Relaxed crystal structures

Li4Al3Cr3Sb2O16 (Cm), relaxed in r2SCAN+U:
{"group": "Cm", "cell": {"a": 10.022, "b": 5.746, "c": 9.453, "beta": 90.48}, "sites": [["Li", "2a", 0, 0, 0], ["Li", "2a", 0.0001, 0, 0.4973], ["Li", "2a", 0.3313, 0, 0.4147], ["Li", "2a", 0.6651, 0, 0.9178], ["Al", "2a", 0.1684, 0, 0.7245], ["Al", "4b", 0.0829, 0.2549, 0.2247], ["Cr", "2a", 0.8283, 0, 0.2244], ["Cr", "4b", 0.414, 0.2442, 0.7241], ["Sb", "2a", 0.3311, 0, 0.9991], ["Sb", "2a", 0.6643, 0, 0.4963], ["O", "2a", 0.0067, 0, 0.3102], ["O", "2a", 0.0086, 0, 0.8147], ["O", "2a", 0.1645, 0, 0.111], ["O", "2a", 0.3219, 0, 0.6196], ["O", "2a", 0.4817, 0, 0.8556], ["O", "2a", 0.5153, 0, 0.3507], ["O", "2a", 0.6569, 0, 0.1238], ["O", "2a", 0.8359, 0, 0.6024], ["O", "4b", 0.0842, 0.2448, 0.6083], ["O", "4b", 0.2368, 0.2739, 0.3506], ["O", "4b", 0.2563, 0.2234, 0.8521], ["O", "4b", 0.4202, 0.2514, 0.1087]]}

LiCrP2O7 (C2), relaxed in r2SCAN+U:
{"group": "C2", "cell": {"a": 6.48, "b": 8.047, "c": 4.469, "beta": 103.49}, "sites": [["Li", "2a", 0, 0, 0], ["Cr", "2a", 0, 0.3723, 0], ["P", "4c", 0.208, 0.7122, 0.4105], ["O", "2b", 0, 0.7835, 0.5], ["O", "4c", 0.1277, 0.1941, 0.2842], ["O", "4c", 0.1666, 0.5453, 0.2575], ["O", "4c", 0.2476, 0.3496, 0.8023]]}

MgCrP2O7 (C2), relaxed in r2SCAN+U:
{"group": "C2", "cell": {"a": 6.637, "b": 8.337, "c": 4.529, "beta": 105.02}, "sites": [["Mg", "2a", 0, 0, 0], ["Cr", "2a", 0, 0.3773, 0], ["P", "4c", 0.208, 0.677, 0.4098], ["O", "2b", 0, 0.6277, 0.5], ["O", "4c", 0.1268, 0.1865, 0.284], ["O", "4c", 0.1859, 0.8339, 0.2429], ["O", "4c", 0.2372, 0.5343, 0.2115]]}

MgCrP2O7 (C2), relaxed in HSE06:
{"group": "C2", "cell": {"a": 6.659, "b": 8.346, "c": 4.546, "beta": 105.45}, "sites": [["Mg", "2a", 0, 0, 0], ["Cr", "2a", 0, 0.3766, 0], ["P", "4c", 0.2072, 0.6778, 0.4097], ["O", "2b", 0, 0.6326, 0.5], ["O", "4c", 0.1267, 0.1864, 0.2849], ["O", "4c", 0.1868, 0.834, 0.2423], ["O", "4c", 0.2337, 0.535, 0.2126]]}

TlCr(SO4)2 (C2/m), relaxed in r2SCAN+U:
{"group": "C2/m", "cell": {"a": 8.093, "b": 5.157, "c": 8.198, "beta": 96.21}, "sites": [["Tl", "2a", 0, 0, 0], ["Cr", "2c", 0, 0, 0.5], ["S", "4i", 0.3756, 0, 0.6892], ["O", "4i", 0.2417, 0, 0.5519], ["O", "4i", 0.3189, 0, 0.8508], ["O", "8j", 0.0181, 0.2661, 0.3278]]}

TlGa(SO4)2 (P321), relaxed in r2SCAN+U:
{"group": "P321", "cell": {"a": 4.943, "c": 8.249}, "sites": [["Tl", "1a", 0, 0, 0], ["Ga", "1b", 0, 0, 0.5], ["S", "2d", "1/3", "2/3", 0.2917], ["O", "2d", "1/3", "2/3", 0.1157], ["O", "6g", 0.1111, 0.7627, 0.3515]]}

Li2Cr(CO3)(PO4) (P21), relaxed in r2SCAN+U:
{"group": "P2_1", "cell": {"a": 4.977, "b": 6.304, "c": 8.227, "beta": 95.97}, "sites": [["Li", "2a", 0.2086, 0, 0.0999], ["Li", "2a", 0.2642, 0.2806, 0.7221], ["Cr", "2a", 0.2054, 0.4919, 0.3237], ["C", "2a", 0.3261, 0.4923, 0.047], ["P", "2a", 0.2707, 0.9954, 0.4176], ["O", "2a", 0.0738, 0.4901, 0.0782], ["O", "2a", 0.1341, 0.0141, 0.5733], ["O", "2a", 0.1635, 0.8073, 0.3074], ["O", "2a", 0.2094, 0.1838, 0.3009], ["O", "2a", 0.4002, 0.4645, 0.908], ["O", "2a", 0.4216, 0.467, 0.5392], ["O", "2a", 0.4952, 0.5199, 0.1764]]}

Li2Al2CrSbO8 (Cm), relaxed in r2SCAN+U:
{"group": "Cm", "cell": {"a": 9.923, "b": 5.726, "c": 9.446, "beta": 90.2}, "sites": [["Li", "2a", 0, 0, 0], ["Li", "2a", 0.0045, 0, 0.4954], ["Li", "2a", 0.3341, 0, 0.4135], ["Li", "2a", 0.6694, 0, 0.9189], ["Al", "2a", 0.1719, 0, 0.7236], ["Al", "2a", 0.8311, 0, 0.2243], ["Al", "4b", 0.0857, 0.2547, 0.2242], ["Cr", "4b", 0.4179, 0.2439, 0.7237], ["Sb", "2a", 0.3331, 0, 0.9994], ["Sb", "2a", 0.6694, 0, 0.494], ["O", "2a", 0.0013, 0, 0.3074], ["O", "2a", 0.0116, 0, 0.8152], ["O", "2a", 0.1643, 0, 0.1109], ["O", "2a", 0.3264, 0, 0.6184], ["O", "2a", 0.486, 0, 0.8568], ["O", "2a", 0.5185, 0, 0.3493], ["O", "2a", 0.667, 0, 0.125], ["O", "2a", 0.8404, 0, 0.6019], ["O", "4b", 0.0883, 0.2445, 0.6067], ["O", "4b", 0.2426, 0.2758, 0.3477], ["O", "4b", 0.2589, 0.2236, 0.8518], ["O", "4b", 0.4183, 0.2542, 0.1113]]}

CrP3O9 (Cc), relaxed in r2SCAN+U:
{"group": "Cc", "cell": {"a": 13.064, "b": 6.427, "c": 9.369, "beta": 126.55}, "sites": [["Cr", "4a", 0, 0.239, 0], ["P", "4a", 0.1358, 0.102, 0.8216], ["P", "4a", 0.2429, 0.4499, 0.7365], ["P", "4a", 0.362, 0.0861, 0.6758], ["O", "4a", 0.0269, 0.1155, 0.8329], ["O", "4a", 0.1181, 0.0358, 0.181], ["O", "4a", 0.1518, 0.4074, 0.0893], ["O", "4a", 0.1664, 0.3284, 0.7918], ["O", "4a", 0.265, 0.05, 0.007], ["O", "4a", 0.2779, 0.2827, 0.647], ["O", "4a", 0.3577, 0.4608, 0.4023], ["O", "4a", 0.3962, 0.029, 0.3368], ["O", "4a", 0.4682, 0.1509, 0.6683]]}

CaPrCrO4 (Cmc21), relaxed in r2SCAN+U:
{"group": "Cmc2_1", "cell": {"a": 5.366, "b": 12.002, "c": 5.489}, "sites": [["Ca", "4a", 0, 0.1055, 0], ["Pr", "4a", 0, 0.3887, 0.0277], ["Cr", "4a", 0, 0.2487, 0.5163], ["O", "4a", 0, 0.0818, 0.5645], ["O", "4a", 0, 0.419, 0.4729], ["O", "8b", 0.2476, 0.2357, 0.2629]]}

GaAl3O6 (R3), relaxed in r2SCAN+U:
{"group": "R3", "cell": {"a": 4.816, "c": 13.104}, "sites": [["Al", "3a", 0, 0, 0], ["Al", "3a", 0, 0, 0.205], ["Al", "3a", 0, 0, 0.504], ["Ga", "3a", 0, 0, 0.7109], ["O", "9b", 0.0038, 0.6908, 0.6006], ["O", "9b", 0.0144, 0.3074, 0.1033]]}

MgFe3Cr8O16 (P-4m2), relaxed in r2SCAN+U:
{"group": "P-4m2", "cell": {"a": 5.89, "c": 8.49}, "sites": [["Mg", "1a", 0, 0, 0], ["Fe", "1c", 0.5, 0.5, 0.5], ["Fe", "2g", 0, 0.5, 0.2517], ["Cr", "4j", 0.2498, 0, 0.3735], ["Cr", "4k", 0.249, 0.5, 0.8758], ["O", "4j", 0.227, 0, 0.6088], ["O", "4j", 0.2697, 0, 0.1375], ["O", "4k", 0.227, 0.5, 0.6409], ["O", "4k", 0.2722, 0.5, 0.1101]]}

La3SmCr4O12 (Pm), relaxed in r2SCAN+U:
{"group": "Pm", "cell": {"a": 5.48, "b": 7.752, "c": 5.504, "beta": 90.09}, "sites": [["La", "1a", 0, 0, 0], ["La", "1a", 0.4869, 0, 0.4973], ["La", "1b", 0.4998, 0.5, 0.5599], ["Sm", "1b", 0.9843, 0.5, 0.0719], ["Cr", "2c", 0.4937, 0.2523, 0.0278], ["Cr", "2c", 0.995, 0.2518, 0.5297], ["O", "1a", 0.5637, 0, 0.0377], ["O", "1a", 0.9238, 0, 0.5422], ["O", "1b", 0.0645, 0.5, 0.5049], ["O", "1b", 0.4083, 0.5, 0.0182], ["O", "2c", 0.2109, 0.214, 0.2451], ["O", "2c", 0.2798, 0.2135, 0.7434], ["O", "2c", 0.7154, 0.2908, 0.3075], ["O", "2c", 0.7824, 0.295, 0.8165]]}

CsCr(SO4)2 (C2/m), relaxed in r2SCAN+U:
{"group": "C2/m", "cell": {"a": 8.14, "b": 5.176, "c": 8.653, "beta": 96.52}, "sites": [["Cs", "2a", 0, 0, 0], ["Cr", "2c", 0, 0, 0.5], ["S", "4i", 0.3761, 0, 0.678], ["O", "4i", 0.2412, 0, 0.5489], ["O", "4i", 0.3209, 0, 0.8315], ["O", "8j", 0.0184, 0.267, 0.3378]]}

MgMnCr4O8 (F-43m), relaxed in r2SCAN+U:
{"group": "F-43m", "cell": {"a": 8.398}, "sites": [["Mg", "4a", 0, 0, 0], ["Mn", "4c", 0.25, 0.25, 0.25], ["Cr", "16e", 0.6253, 0.6253, 0.6253], ["O", "16e", 0.3888, 0.3888, 0.3888], ["O", "16e", 0.8638, 0.8638, 0.8638]]}
